Monoclinic Ga2IBr3 from first principles

Ga2IBr3 was derived from GaI2 (C2/m; itself a constructed crystal) by replacing 75% of the I by Br in an ordered pattern.

The geometry is from rVV10 (our DFT code, 420 eV cutoff) under symmetry constraints. Values from the hybrid HSE06+D3(BJ) (our DFT code) and the machine-learned potential PET-OMat-S+D3(BJ) follow a separate relaxation.

Computing times, on virtual CPUs of a shared AMD EPYC server
Method | k-points | One run
rVV10 (our DFT code) | 4×4×5 | 33 s on 1 CPU
r2SCAN+D3(BJ) (GPAW) | 4×4×5 | not given
PBE0 (VASP) | 2×2×3 | not given
HSE06+D3(BJ) (our DFT code) | 3×3×3 | 68 s on 1 CPU
PET-OMat-S+D3(BJ) | n/a | under 1 s on 1 CPU
One run is the wall time to compute the 6-atom cell from scratch, at fixed geometry with those k-points, plus any analysis of its bands, orbitals and charges, which differs between methods. Semilocal runs correct the energies, forces and stresses of HSE06+D3(BJ) (our DFT code) for a coarse k-mesh, and a single run's time leaves them out.

Spin-orbit coupling is left out of the properties listed below, though the crystal holds I. The formation energy's elemental references include the Br2 molecule and the I2 molecule. HSE06+D3(BJ) (our DFT code): In tests on layered crystals, this functional made a layer's own lattice about 1% too small, and put the layers about 3% too close. The HSE06+D3(BJ) k-mesh is coarse, which can put its gap about 0.05 eV off. The geometry comes from the rVV10 functional, which tends to make lattice constants too large, by up to about 3%.

Property | rVV10 | HSE06+D3(BJ) | PET-OMat-S+D3(BJ)
Band gap (eV) | 1.66 | 3.15 | n/a
Formation energy (eV/atom) | −0.919 | −0.960 | −0.915
Volume per atom (Å³) | 34.60 | 33.63 | 35.28
Bulk modulus (GPa) | 14 | 12 | 10

In rVV10 the gap is nearly direct; the valence edge is mainly Br p and I p; the conduction edge is mainly Ga s and Br p.

At 0 K, rVV10 finds no imaginary vibration at the zone centre, though PET-OMat-S+D3(BJ) finds a vibration that is very soft or unstable. Its rVV10 energy of mixing from GaI2 and GaBr2 in the C2/m structure is +8 meV/atom.

The crystal is monoclinic (Cm). Its primitive cell in JSON:
{"lattice_angstrom": [[5.0844, -3.9294, -0.0974], [5.0844, 3.9294, -0.0974], [-0.9263, 0.0, 5.2134]], "species": ["Ga", "Ga", "Br", "Br", "Br", "I"], "fractional": [[0.0754, 0.0754, 0.3407], [0.9334, 0.9334, 0.6701], [0.7704, 0.2312, 0.0031], [0.2312, 0.7704, 0.0031], [0.3115, 0.3115, 0.4363], [0.6781, 0.6781, 0.5467]]}